Relaxed crystal structures

Fe2P (P-62m), relaxed in r2SCAN:
{"group": "P-62m", "cell": {"a": 5.783, "c": 3.402}, "sites": [["Fe", "3f", 0.2571, 0, 0], ["Fe", "3g", 0.5869, 0, 0.5], ["P", "2c", "1/3", "2/3", 0], ["P", "1b", 0, 0, 0.5]]}
